Relaxed point defects in Sc6WO12 (R-3)

Each is one defect in a periodic cell, named by the atoms that it adds and removes. Nearby atoms may have rearranged, and its site needn't be the most stable one. Unless it was free, the lattice is the bulk crystal's, which may come from another functional.

Sn in place of one Sc atom (O72Sc35SnW6, charge +1), loosely relaxed in r2SCAN:
114
Lattice="0 -10.6712 -2.9095 -9.2415 -5.3356 2.9095 -9.2415 0 -8.7285" pbc="T T T"
O -10.846 -10.47 -10.595
O -12.757 -11.821 -9.269
O -8.47 -7.069 -9.258
Sc -14.712 -11.329 -8.96
Sc -10.565 -7.071 -8.967
Sc -10.093 -3.335 -8.981
W -13.86 -8.004 -8.728
Sc -11.417 -10.428 -8.534
Sc -7.888 -8.926 -8.525
O -10.364 -12.233 -8.207
O -16.596 -10.865 -8.192
O -7.336 -10.851 -8.168
O -10.017 -8.961 -8.185
O -11.976 -2.872 -8.203
O -17.518 -14.727 -7.674
O -13.235 -9.504 -7.694
O -15.443 -7.792 -7.674
O -6.216 -7.817 -7.664
O -12.861 -6.737 -7.68
O -8.637 -1.48 -7.671
O -14.876 -14.6 -6.864
O -12.287 -13.552 -6.88
O -7.643 -5.526 -6.868
O -9.883 -3.919 -6.903
O -14.473 -11.824 -6.836
O -10.178 -6.72 -6.804
O -8.476 -12.396 -6.351
O -11.124 -10.499 -6.354
O -17.369 -9.114 -6.362
O -13.092 -4.417 -6.358
O -8.17 -9.104 -6.332
O -6.515 -2.454 -6.349
Sc -10.555 -12.438 -6.066
Sc -16.341 -10.916 -6.056
Sn -10.111 -8.714 -6.06
Sc -15.179 -4.4 -6.058
Sc -5.925 -4.383 -6.061
Sc -11.709 -2.957 -6.069
Sc -7.061 -10.968 -6.039
W -13.865 -13.351 -5.818
W -9.214 -5.306 -5.79
Sc -13.07 -10.074 -5.604
Sc -3.784 -10.01 -5.584
Sc -16.03 -7.711 -5.582
Sc -6.762 -7.706 -5.566
Sc -12.552 -6.271 -5.588
Sc -8.385 -1.957 -5.576
O -14.986 -9.522 -5.29
O -5.75 -9.534 -5.294
O -11.946 -8.231 -5.323
O -14.632 -6.26 -5.28
O -5.391 -6.248 -5.283
O -13.248 -14.84 -4.787
O -12.881 -12.08 -4.766
O -10.838 -5.136 -4.779
O -8.278 -4.032 -4.765
O -8.566 -6.765 -4.735
O -10.209 -11.944 -3.968
O -7.659 -10.855 -3.973
O -9.854 -9.146 -4.012
O -5.606 -3.93 -3.961
O -5.229 -1.174 -3.956
O -13.094 -9.741 -3.477
O -12.739 -6.499 -3.458
O -3.494 -6.456 -3.455
O -3.852 -9.739 -3.45
O -6.49 -7.792 -3.434
Sc -10.102 -14.022 -3.156
Sc -2.467 -8.272 -3.153
Sc -5.931 -9.724 -3.144
Sc -11.692 -8.304 -3.128
Sc -14.694 -5.997 -3.144
Sc -5.453 -5.982 -3.138
W -9.226 -10.692 -2.904
W -4.616 -2.668 -2.909
Sc -6.762 -13.079 -2.668
Sc -12.549 -11.601 -2.677
Sc -3.319 -11.611 -2.679
Sc -8.384 -7.325 -2.67
Sc -11.398 -5.092 -2.677
Sc -2.154 -5.064 -2.682
Sc -7.922 -3.589 -2.653
O -11.976 -13.537 -2.383
O -5.405 -11.593 -2.374
O -10.354 -6.886 -2.373
O -1.116 -6.873 -2.379
O -7.338 -5.514 -2.364
O -10.018 -3.616 -2.381
O -8.627 -12.128 -1.852
O -10.847 -10.418 -1.904
O -8.278 -9.383 -1.879
O -4.012 -4.155 -1.865
O -6.225 -2.432 -1.867
O -3.646 -1.394 -1.858
O -9.857 -14.52 -1.053
O -12.271 -8.211 -1.051
O -3.021 -8.214 -1.052
O -0.973 -1.274 -1.056
O -5.607 -9.274 -1.045
O -5.224 -6.513 -1.042
O -6.517 -13.138 -0.534
O -8.461 -7.066 -0.531
O -11.141 -5.145 -0.538
O -1.891 -5.148 -0.539
O -8.128 -3.783 -0.526
Sc -10.548 -7.072 -0.242
Sc -7.081 -5.604 -0.237
Sc -7.922 -8.931 0.232
Sc -3.777 -4.685 0.231
Sc -8.397 -12.674 0.255
O -10.014 -8.937 0.526
O -5.736 -4.204 0.534
O -7.643 -5.547 1.87
W -9.248 -5.337 2.898

Sn in place of one Sc atom (O72Sc35SnW6, charge -1), loosely relaxed in r2SCAN:
114
Lattice="0 -10.6712 -2.9095 -9.2415 -5.3356 2.9095 -9.2415 0 -8.7285" pbc="T T T"
O -10.822 -10.46 -10.605
O -12.735 -11.787 -9.274
O -8.435 -7.079 -9.273
Sc -14.687 -11.32 -8.963
Sc -10.511 -7.08 -8.984
Sc -10.084 -3.339 -8.941
W -13.856 -7.999 -8.721
Sc -11.394 -10.389 -8.491
Sc -7.866 -8.968 -8.538
O -9.961 -8.976 -8.311
O -10.362 -12.177 -8.178
O -16.568 -10.859 -8.185
O -7.353 -10.909 -8.221
O -11.97 -2.865 -8.187
O -17.461 -14.717 -7.733
O -13.255 -9.476 -7.674
O -15.468 -7.807 -7.682
O -6.204 -7.746 -7.684
O -12.913 -6.709 -7.664
O -8.577 -1.442 -7.697
O -12.264 -13.543 -6.858
O -14.446 -11.833 -6.862
O -10.207 -6.458 -6.947
O -7.633 -5.53 -6.865
O -14.866 -14.603 -6.836
O -9.799 -3.676 -6.815
O -8.472 -12.399 -6.352
O -11.192 -10.498 -6.354
O -8.013 -9.19 -6.423
O -6.493 -2.475 -6.37
O -17.368 -9.138 -6.343
O -13.104 -4.374 -6.342
Sc -10.543 -12.396 -6.059
Sc -7.046 -10.983 -6.069
Sc -15.201 -4.388 -6.053
Sc -16.309 -10.952 -6.043
Sn -10.048 -8.638 -6.006
Sc -5.977 -4.406 -6.02
Sc -11.679 -2.929 -6.048
W -13.848 -13.324 -5.796
W -9.232 -5.306 -5.827
Sc -13.056 -10.018 -5.563
Sc -3.754 -9.989 -5.562
Sc -6.773 -7.75 -5.588
Sc -16.005 -7.748 -5.583
Sc -12.57 -6.238 -5.574
Sc -8.423 -2.052 -5.614
O -14.997 -9.552 -5.267
O -5.712 -9.556 -5.267
O -5.407 -6.284 -5.264
O -14.659 -6.243 -5.291
O -12.16 -8.193 -5.236
O -8.656 -6.833 -4.802
O -10.831 -5.091 -4.778
O -8.171 -4.009 -4.775
O -13.237 -14.796 -4.742
O -12.885 -12.067 -4.733
O -10.202 -11.93 -3.966
O -7.657 -10.856 -3.964
O -5.221 -1.204 -3.978
O -5.57 -3.964 -3.927
O -9.913 -9.137 -3.774
O -6.55 -7.823 -3.451
O -13.111 -9.75 -3.391
O -3.836 -9.734 -3.428
O -3.528 -6.478 -3.4
O -12.76 -6.396 -3.438
Sc -14.735 -6.005 -3.161
Sc -10.071 -13.984 -3.143
Sc -5.945 -9.745 -3.142
Sc -2.453 -8.274 -3.135
Sc -11.787 -8.218 -3.135
Sc -5.498 -6.033 -3.14
W -9.238 -10.682 -2.877
W -4.613 -2.671 -2.895
Sc -6.773 -13.068 -2.673
Sc -3.296 -11.603 -2.672
Sc -8.447 -7.373 -2.681
Sc -2.159 -5.072 -2.659
Sc -11.4 -5.03 -2.671
Sc -7.926 -3.599 -2.697
Sc -12.559 -11.594 -2.632
O -11.961 -13.523 -2.36
O -5.387 -11.605 -2.383
O -1.101 -6.879 -2.364
O -10.389 -6.839 -2.369
O -7.381 -5.547 -2.389
O -10.007 -3.587 -2.372
O -6.217 -2.431 -1.872
O -3.635 -1.376 -1.864
O -8.599 -12.185 -1.842
O -10.829 -10.58 -1.789
O -8.215 -9.418 -1.833
O -3.991 -4.12 -1.826
O -9.868 -14.522 -1.062
O -5.563 -9.28 -1.059
O -12.257 -8.22 -1.04
O -3.017 -8.191 -1.035
O -5.257 -6.517 -1.049
O -0.974 -1.291 -1.048
O -6.484 -13.122 -0.533
O -8.481 -7.078 -0.545
O -11.116 -5.12 -0.524
O -1.889 -5.141 -0.526
O -8.117 -3.79 -0.546
Sc -7.091 -5.607 -0.256
Sc -10.56 -7.065 -0.231
Sc -8.372 -12.661 0.236
Sc -7.935 -8.935 0.248
Sc -3.773 -4.666 0.258
O -10.018 -8.938 0.54
O -5.739 -4.203 0.53
O -7.656 -5.528 1.813
W -9.233 -5.332 2.891

Sn in place of one Sc atom (O72Sc35SnW6, atomic moments summing to 1 μB), loosely relaxed in r2SCAN:
114
Lattice="0 -10.6712 -2.9095 -9.2415 -5.3356 2.9095 -9.2415 0 -8.7285" pbc="T T T"
O -10.83 -10.443 -10.586
O -12.745 -11.779 -9.263
O -8.455 -7.078 -9.257
O -11.126 -5.139 -9.232
Sc -14.705 -11.33 -8.962
Sc -10.542 -7.068 -8.954
Sc -10.084 -3.331 -8.919
W -13.861 -7.998 -8.722
Sc -11.401 -10.386 -8.502
Sc -7.888 -8.954 -8.524
O -10.376 -12.171 -8.168
O -16.59 -10.86 -8.187
O -7.336 -10.874 -8.183
O -9.995 -8.944 -8.179
O -11.984 -2.856 -8.195
O -17.488 -14.712 -7.692
O -13.234 -9.482 -7.664
O -15.459 -7.798 -7.679
O -6.216 -7.82 -7.664
O -12.905 -6.714 -7.667
O -8.596 -1.443 -7.683
O -14.859 -14.604 -6.858
O -12.276 -13.534 -6.868
O -14.477 -11.832 -6.844
O -10.236 -6.712 -6.835
O -7.622 -5.562 -6.847
O -9.843 -3.713 -6.828
O -6.505 -2.453 -6.368
O -8.485 -12.398 -6.348
O -11.105 -10.444 -6.311
O -8.145 -9.164 -6.344
O -17.363 -9.12 -6.339
O -13.093 -4.386 -6.348
Sc -10.548 -12.396 -6.053
Sc -7.061 -10.994 -6.055
Sc -15.182 -4.391 -6.062
Sc -11.683 -2.93 -6.058
Sc -16.335 -10.93 -6.036
Sn -10.058 -8.647 -6.012
Sc -5.979 -4.387 -6.029
W -13.858 -13.34 -5.816
W -9.228 -5.318 -5.803
Sc -13.052 -10.03 -5.567
Sc -3.775 -9.991 -5.578
Sc -16.011 -7.721 -5.582
Sc -6.781 -7.72 -5.573
Sc -12.546 -6.245 -5.588
Sc -8.425 -2.029 -5.6
O -5.749 -9.55 -5.293
O -14.985 -9.532 -5.276
O -11.941 -8.201 -5.286
O -5.396 -6.262 -5.275
O -14.633 -6.249 -5.292
O -13.232 -14.815 -4.771
O -12.884 -12.053 -4.762
O -8.655 -6.945 -4.798
O -10.858 -5.103 -4.798
O -8.161 -3.997 -4.783
O -10.208 -11.943 -3.957
O -7.659 -10.863 -3.961
O -9.884 -9.18 -3.956
O -5.219 -1.188 -3.97
O -5.559 -3.952 -3.943
O -12.744 -6.468 -3.455
O -13.102 -9.729 -3.442
O -3.845 -9.726 -3.443
O -6.505 -7.806 -3.441
O -3.496 -6.448 -3.432
Sc -10.086 -14.012 -3.155
Sc -14.713 -6.009 -3.153
Sc -5.931 -9.731 -3.147
Sc -11.722 -8.269 -3.113
Sc -2.458 -8.261 -3.143
Sc -5.464 -6.011 -3.142
W -9.229 -10.699 -2.887
W -4.609 -2.664 -2.898
Sc -6.766 -13.076 -2.678
Sc -12.557 -11.592 -2.659
Sc -3.305 -11.595 -2.668
Sc -8.406 -7.341 -2.704
Sc -11.394 -5.066 -2.687
Sc -2.148 -5.053 -2.654
Sc -7.931 -3.602 -2.704
O -11.966 -13.523 -2.375
O -5.398 -11.596 -2.381
O -10.365 -6.87 -2.373
O -1.108 -6.862 -2.369
O -7.35 -5.535 -2.386
O -10.021 -3.595 -2.387
O -8.621 -12.154 -1.852
O -10.834 -10.46 -1.857
O -8.272 -9.392 -1.864
O -6.227 -2.426 -1.88
O -3.639 -1.373 -1.858
O -3.994 -4.13 -1.835
O -9.858 -14.505 -1.054
O -5.587 -9.279 -1.048
O -12.25 -8.212 -1.033
O -3.012 -8.204 -1.033
O -5.234 -6.517 -1.049
O -0.983 -1.269 -1.037
O -6.51 -13.13 -0.538
O -8.468 -7.072 -0.538
O -11.133 -5.132 -0.535
O -8.122 -3.786 -0.544
Sc -7.09 -5.603 -0.255
Sc -10.545 -7.061 -0.231
W -9.238 -15.998 -0.01
Sc -8.388 -12.666 0.256
Sc -7.937 -8.93 0.251
Sc -3.776 -4.662 0.252
O -5.741 -4.204 0.527
O -10.015 -8.926 0.551
O -7.651 -5.527 1.841

Sn in place of one Sc atom (O72Sc35SnW6, charge +1), relaxed in HSE06:
114
Lattice="0 -10.6712 -2.9095 -9.2415 -5.3356 2.9095 -9.2415 0 -8.7285" pbc="T T T"
O -10.847 -10.484 -10.597
O -12.76 -11.812 -9.272
O -8.468 -7.071 -9.261
Sc -14.717 -11.337 -8.962
Sc -10.561 -7.071 -8.967
Sc -10.096 -3.345 -8.98
W -13.86 -8.005 -8.728
Sc -11.414 -10.434 -8.535
Sc -7.897 -8.926 -8.523
O -10.364 -12.239 -8.203
O -16.593 -10.862 -8.191
O -7.33 -10.843 -8.164
O -10.026 -8.958 -8.185
O -11.971 -2.868 -8.202
O -17.536 -14.722 -7.673
O -13.227 -9.498 -7.696
O -15.438 -7.805 -7.674
O -6.211 -7.835 -7.664
O -12.87 -6.735 -7.681
O -8.628 -1.47 -7.669
O -14.86 -14.605 -6.866
O -12.29 -13.537 -6.882
O -7.649 -5.514 -6.869
O -9.896 -3.932 -6.901
O -14.486 -11.834 -6.835
O -10.162 -6.725 -6.8
O -8.467 -12.401 -6.351
O -11.132 -10.505 -6.356
O -17.37 -9.106 -6.365
O -13.084 -4.42 -6.363
O -8.171 -9.095 -6.335
O -6.523 -2.456 -6.35
Sc -10.545 -12.439 -6.065
Sc -16.35 -10.911 -6.058
Sn -10.113 -8.721 -6.061
Sc -15.168 -4.4 -6.059
Sc -5.918 -4.382 -6.063
Sc -11.716 -2.948 -6.073
Sc -7.065 -10.96 -6.04
W -13.864 -13.352 -5.82
W -9.212 -5.306 -5.785
Sc -13.074 -10.067 -5.606
Sc -3.782 -10.003 -5.585
Sc -16.027 -7.716 -5.579
Sc -6.759 -7.71 -5.565
Sc -12.56 -6.27 -5.586
Sc -8.382 -1.946 -5.572
O -14.991 -9.529 -5.287
O -5.749 -9.538 -5.293
O -11.946 -8.226 -5.323
O -14.638 -6.256 -5.275
O -5.397 -6.244 -5.281
O -13.236 -14.833 -4.791
O -12.894 -12.075 -4.771
O -10.835 -5.151 -4.78
O -8.293 -4.024 -4.764
O -8.55 -6.747 -4.728
O -10.194 -11.95 -3.967
O -7.66 -10.84 -3.973
O -9.868 -9.158 -4.012
O -5.594 -3.933 -3.96
O -5.239 -1.182 -3.953
O -13.089 -9.744 -3.482
O -3.846 -9.742 -3.455
O -12.739 -6.492 -3.461
O -3.492 -6.449 -3.46
O -6.493 -7.795 -3.435
Sc -10.105 -14.032 -3.158
Sc -2.472 -8.267 -3.155
Sc -5.921 -9.721 -3.147
Sc -11.696 -8.298 -3.13
Sc -14.695 -6.004 -3.142
Sc -5.454 -5.988 -3.141
W -9.225 -10.693 -2.906
W -4.615 -2.668 -2.91
Sc -6.754 -13.086 -2.666
Sc -12.556 -11.602 -2.679
Sc -3.33 -11.613 -2.679
Sc -8.378 -7.315 -2.667
Sc -11.389 -5.1 -2.677
Sc -2.146 -5.073 -2.681
Sc -7.926 -3.591 -2.649
O -11.969 -13.534 -2.382
O -5.413 -11.589 -2.371
O -10.351 -6.894 -2.37
O -1.116 -6.882 -2.377
O -7.328 -5.51 -2.356
O -10.022 -3.613 -2.377
O -8.617 -12.116 -1.854
O -10.846 -10.426 -1.91
O -8.296 -9.375 -1.883
O -4.001 -4.148 -1.868
O -6.22 -2.447 -1.866
O -3.66 -1.389 -1.859
O -9.866 -14.531 -1.052
O -12.275 -8.194 -1.051
O -3.025 -8.205 -1.053
O -0.958 -1.28 -1.054
O -5.596 -9.278 -1.044
O -5.23 -6.522 -1.04
O -6.524 -13.143 -0.536
O -8.453 -7.068 -0.532
O -11.147 -5.151 -0.541
O -1.896 -5.153 -0.544
O -8.127 -3.776 -0.526
Sc -10.539 -7.072 -0.243
Sc -7.083 -5.597 -0.235
Sc -7.931 -8.932 0.233
Sc -3.773 -4.679 0.231
Sc -8.395 -12.669 0.257
O -10.021 -8.934 0.529
O -5.734 -4.211 0.537
O -7.645 -5.534 1.874
W -9.248 -5.338 2.9

Sn in place of one Sc atom (O72Sc35SnW6, atomic moments summing to 1 μB), loosely relaxed in HSE06:
114
Lattice="0 -10.6712 -2.9095 -9.2415 -5.3356 2.9095 -9.2415 0 -8.7285" pbc="T T T"
O -10.828 -10.459 -10.589
O -12.748 -11.776 -9.27
O -8.452 -7.076 -9.261
O -11.125 -5.142 -9.238
Sc -14.71 -11.337 -8.965
Sc -10.536 -7.067 -8.954
Sc -10.086 -3.336 -8.92
W -13.862 -7.999 -8.72
Sc -11.403 -10.396 -8.504
Sc -7.898 -8.953 -8.523
O -10.373 -12.174 -8.166
O -16.588 -10.856 -8.189
O -7.332 -10.869 -8.181
O -10.003 -8.945 -8.183
O -11.975 -2.849 -8.195
O -17.509 -14.706 -7.69
O -13.226 -9.471 -7.665
O -15.455 -7.815 -7.679
O -6.212 -7.842 -7.665
O -12.918 -6.71 -7.671
O -8.587 -1.432 -7.685
O -14.841 -14.609 -6.863
O -12.281 -13.52 -6.867
O -14.493 -11.845 -6.844
O -10.226 -6.715 -6.836
O -7.633 -5.556 -6.85
O -9.845 -3.722 -6.829
O -8.475 -12.403 -6.351
O -13.083 -4.389 -6.356
O -6.509 -2.458 -6.372
O -11.111 -10.446 -6.317
O -8.155 -9.151 -6.349
O -17.366 -9.115 -6.347
Sc -10.54 -12.395 -6.05
Sc -7.066 -10.98 -6.056
Sc -15.169 -4.392 -6.063
Sc -11.68 -2.927 -6.059
Sc -16.339 -10.921 -6.043
Sn -10.063 -8.646 -6.008
Sc -5.977 -4.39 -6.026
W -13.86 -13.343 -5.817
W -9.226 -5.319 -5.799
Sc -13.049 -10.027 -5.563
Sc -3.773 -9.987 -5.576
Sc -16.007 -7.731 -5.58
Sc -6.782 -7.723 -5.572
Sc -12.547 -6.245 -5.587
Sc -8.423 -2.033 -5.602
O -5.745 -9.554 -5.289
O -14.986 -9.542 -5.271
O -11.942 -8.196 -5.283
O -14.638 -6.25 -5.293
O -5.404 -6.262 -5.268
O -13.22 -14.806 -4.77
O -12.901 -12.049 -4.764
O -8.636 -6.931 -4.787
O -10.845 -5.12 -4.793
O -8.17 -4.001 -4.782
O -10.196 -11.953 -3.952
O -7.662 -10.846 -3.961
O -9.899 -9.187 -3.966
O -5.23 -1.198 -3.968
O -5.544 -3.954 -3.942
O -12.744 -6.46 -3.454
O -13.097 -9.731 -3.445
O -3.84 -9.728 -3.444
O -6.504 -7.81 -3.438
O -3.496 -6.446 -3.435
Sc -10.094 -14.019 -3.156
Sc -5.921 -9.731 -3.151
Sc -14.717 -6.016 -3.154
Sc -11.723 -8.266 -3.116
Sc -2.461 -8.257 -3.144
Sc -5.466 -6.014 -3.141
W -9.23 -10.695 -2.89
W -4.609 -2.663 -2.899
Sc -6.761 -13.083 -2.676
Sc -12.569 -11.593 -2.66
Sc -3.314 -11.594 -2.667
Sc -8.397 -7.328 -2.699
Sc -11.39 -5.077 -2.676
Sc -2.142 -5.063 -2.656
Sc -7.938 -3.6 -2.699
O -11.966 -13.52 -2.37
O -5.405 -11.594 -2.379
O -10.36 -6.877 -2.369
O -1.108 -6.87 -2.369
O -7.344 -5.527 -2.378
O -10.026 -3.598 -2.383
O -8.608 -12.137 -1.851
O -10.834 -10.465 -1.865
O -8.29 -9.38 -1.869
O -6.221 -2.443 -1.879
O -3.658 -1.369 -1.857
O -3.979 -4.12 -1.839
O -9.869 -14.515 -1.051
O -5.572 -9.284 -1.046
O -12.254 -8.189 -1.033
O -3.016 -8.191 -1.031
O -5.246 -6.53 -1.047
O -0.964 -1.271 -1.038
O -6.514 -13.135 -0.541
O -8.463 -7.068 -0.532
O -11.137 -5.138 -0.532
O -8.126 -3.779 -0.54
Sc -7.094 -5.592 -0.252
Sc -10.538 -7.064 -0.233
W -9.239 -15.998 -0.011
Sc -7.946 -8.929 0.248
Sc -3.769 -4.653 0.248
Sc -8.385 -12.662 0.258
O -10.02 -8.926 0.549
O -5.736 -4.207 0.529
O -7.654 -5.508 1.845

Sn in place of one Sc atom (O72Sc35SnW6, charge -1), loosely relaxed in HSE06:
114
Lattice="0 -10.6712 -2.9095 -9.2415 -5.3356 2.9095 -9.2415 0 -8.7285" pbc="T T T"
O -10.818 -10.474 -10.609
O -12.733 -11.776 -9.277
O -8.426 -7.081 -9.277
Sc -14.69 -11.325 -8.964
Sc -10.501 -7.076 -8.991
Sc -10.089 -3.344 -8.941
W -13.857 -8 -8.72
Sc -11.385 -10.394 -8.489
Sc -7.875 -8.972 -8.539
O -9.964 -8.971 -8.326
O -10.363 -12.179 -8.173
O -16.565 -10.854 -8.183
O -7.344 -10.907 -8.223
O -11.968 -2.859 -8.188
O -17.47 -14.713 -7.74
O -13.246 -9.466 -7.676
O -15.467 -7.821 -7.685
O -6.2 -7.763 -7.685
O -12.929 -6.703 -7.666
O -8.564 -1.431 -7.701
O -10.19 -6.43 -6.957
O -12.264 -13.531 -6.856
O -14.456 -11.841 -6.86
O -7.632 -5.514 -6.864
O -14.848 -14.606 -6.837
O -9.809 -3.67 -6.814
O -8.465 -12.403 -6.356
O -11.195 -10.502 -6.354
O -7.996 -9.196 -6.43
O -6.497 -2.478 -6.375
O -17.371 -9.129 -6.345
O -13.095 -4.376 -6.347
Sc -10.532 -12.393 -6.061
Sc -7.047 -10.98 -6.074
Sc -15.192 -4.388 -6.055
Sc -11.681 -2.921 -6.051
Sc -16.314 -10.943 -6.046
Sn -10.048 -8.641 -6.008
Sc -5.969 -4.404 -6.019
W -13.845 -13.323 -5.796
W -9.231 -5.302 -5.832
Sc -13.05 -10.009 -5.556
Sc -3.749 -9.983 -5.558
Sc -15.998 -7.757 -5.582
Sc -6.768 -7.761 -5.59
Sc -12.582 -6.241 -5.569
Sc -8.423 -2.043 -5.617
O -14.995 -9.56 -5.264
O -5.708 -9.566 -5.264
O -5.417 -6.283 -5.257
O -14.668 -6.239 -5.291
O -12.189 -8.187 -5.215
O -8.643 -6.809 -4.805
O -10.825 -5.102 -4.781
O -8.181 -3.996 -4.783
O -13.224 -14.786 -4.74
O -12.898 -12.063 -4.73
O -10.182 -11.936 -3.963
O -7.664 -10.844 -3.961
O -5.231 -1.216 -3.979
O -5.56 -3.972 -3.923
O -9.931 -9.159 -3.743
O -6.56 -7.831 -3.455
O -13.105 -9.761 -3.384
O -3.829 -9.734 -3.429
O -3.53 -6.473 -3.399
O -12.762 -6.385 -3.435
Sc -14.739 -6.011 -3.164
Sc -10.074 -13.995 -3.144
Sc -5.937 -9.745 -3.145
Sc -2.456 -8.268 -3.135
Sc -11.8 -8.214 -3.133
Sc -5.504 -6.046 -3.141
W -9.238 -10.687 -2.874
W -4.616 -2.673 -2.895
Sc -6.767 -13.078 -2.669
Sc -3.306 -11.601 -2.671
Sc -8.446 -7.368 -2.682
Sc -2.153 -5.083 -2.654
Sc -11.392 -5.039 -2.668
Sc -7.935 -3.601 -2.701
Sc -12.568 -11.6 -2.624
O -11.954 -13.522 -2.355
O -5.395 -11.602 -2.381
O -1.097 -6.887 -2.363
O -10.39 -6.849 -2.367
O -7.377 -5.545 -2.388
O -10.014 -3.583 -2.37
O -6.216 -2.445 -1.87
O -3.647 -1.372 -1.864
O -8.588 -12.178 -1.842
O -10.82 -10.603 -1.783
O -8.232 -9.42 -1.828
O -3.98 -4.113 -1.828
O -9.876 -14.531 -1.061
O -5.552 -9.282 -1.061
O -12.262 -8.206 -1.036
O -3.021 -8.175 -1.034
O -5.269 -6.529 -1.048
O -0.957 -1.294 -1.049
O -8.117 -3.783 -0.55
O -6.486 -13.126 -0.535
O -8.478 -7.082 -0.549
O -11.122 -5.127 -0.525
O -1.895 -5.143 -0.529
Sc -7.099 -5.601 -0.259
Sc -10.554 -7.066 -0.234
Sc -8.366 -12.656 0.237
Sc -7.947 -8.936 0.252
Sc -3.772 -4.656 0.257
O -10.027 -8.936 0.542
O -5.74 -4.213 0.531
O -7.662 -5.515 1.809
W -9.231 -5.333 2.89

Mo in place of one Sc atom (MoO72Sc35W6, charge +3), loosely relaxed in r2SCAN:
114
Lattice="0 -10.6712 -2.9095 -9.2415 -5.3356 2.9095 -9.2415 0 -8.7285" pbc="T T T"
O -10.871 -10.481 -10.624
O -12.78 -11.827 -9.277
O -8.501 -7.074 -9.227
Sc -10.611 -7.088 -8.961
Sc -10.094 -3.348 -8.982
Sc -14.734 -11.334 -8.95
W -13.873 -8.002 -8.718
Sc -11.459 -10.406 -8.614
Sc -7.856 -8.917 -8.54
O -10.403 -12.211 -8.186
O -16.624 -10.87 -8.189
O -11.977 -2.878 -8.214
O -7.324 -10.814 -8.085
O -10.002 -9.005 -8.11
O -13.228 -9.524 -7.691
O -12.789 -6.758 -7.688
O -8.671 -1.482 -7.65
O -17.547 -14.735 -7.643
O -15.401 -7.78 -7.638
O -6.206 -7.834 -7.635
O -14.911 -14.585 -6.859
O -12.31 -13.589 -6.907
O -7.674 -5.545 -6.861
O -9.925 -4.021 -6.922
O -14.497 -11.815 -6.814
O -10.144 -6.964 -6.722
O -11.045 -10.381 -6.361
O -17.366 -9.093 -6.374
O -13.091 -4.437 -6.361
O -8.518 -12.376 -6.33
O -6.544 -2.429 -6.324
O -8.297 -9.051 -6.245
Sc -16.372 -10.905 -6.051
Mo -10.123 -8.748 -6.098
Sc -15.175 -4.393 -6.056
Sc -5.9 -4.356 -6.067
Sc -11.726 -2.953 -6.09
Sc -10.596 -12.458 -6.044
Sc -6.994 -11.077 -5.975
W -13.869 -13.361 -5.83
W -9.164 -5.264 -5.707
Sc -13.122 -10.079 -5.632
Sc -3.81 -10.025 -5.602
Sc -16.061 -7.684 -5.556
Sc -12.59 -6.288 -5.586
Sc -8.402 -1.872 -5.552
Sc -6.732 -7.673 -5.545
O -11.895 -8.252 -5.359
O -15.006 -9.511 -5.278
O -5.785 -9.529 -5.299
O -14.64 -6.252 -5.258
O -5.371 -6.226 -5.299
O -13.25 -14.839 -4.801
O -12.811 -12.063 -4.839
O -10.836 -5.226 -4.803
O -8.502 -6.717 -4.687
O -8.308 -3.977 -4.747
O -9.88 -9.19 -4.227
O -10.213 -11.943 -3.974
O -7.657 -10.861 -3.964
O -5.606 -3.904 -3.975
O -5.18 -1.15 -3.947
O -13.09 -9.735 -3.518
O -3.868 -9.742 -3.467
O -12.739 -6.534 -3.457
O -3.462 -6.446 -3.491
O -6.441 -7.752 -3.417
Sc -10.131 -14.054 -3.164
Sc -2.476 -8.287 -3.162
Sc -5.929 -9.697 -3.141
Sc -11.663 -8.334 -3.142
Sc -14.684 -5.99 -3.118
Sc -5.407 -5.939 -3.138
W -9.203 -10.734 -2.89
W -4.579 -2.677 -2.923
Sc -6.742 -13.071 -2.671
Sc -12.525 -11.6 -2.717
Sc -3.347 -11.618 -2.689
Sc -11.398 -5.131 -2.684
Sc -2.129 -5.08 -2.692
Sc -8.319 -7.25 -2.636
Sc -7.922 -3.552 -2.618
O -11.988 -13.549 -2.403
O -5.424 -11.569 -2.363
O -10.323 -6.922 -2.393
O -1.127 -6.894 -2.368
O -10.042 -3.617 -2.395
O -7.288 -5.464 -2.334
O -10.855 -10.334 -1.987
O -8.321 -9.328 -1.961
O -4.024 -4.175 -1.885
O -6.245 -2.368 -1.906
O -8.648 -12.101 -1.824
O -3.641 -1.414 -1.849
O -9.85 -14.517 -1.055
O -12.267 -8.205 -1.066
O -0.946 -1.28 -1.073
O -5.644 -9.254 -1.021
O -2.999 -8.283 -1.027
O -5.179 -6.508 -1.026
O -11.154 -5.17 -0.557
O -1.888 -5.166 -0.556
O -6.537 -13.139 -0.535
O -8.429 -7.051 -0.516
O -8.134 -3.754 -0.517
Sc -10.521 -7.084 -0.255
Sc -7.066 -5.571 -0.219
Sc -7.914 -8.931 0.231
Sc -3.769 -4.702 0.228
Sc -8.411 -12.698 0.288
O -10.001 -8.947 0.511
O -5.723 -4.183 0.529
O -7.63 -5.547 1.892
W -9.255 -5.345 2.882
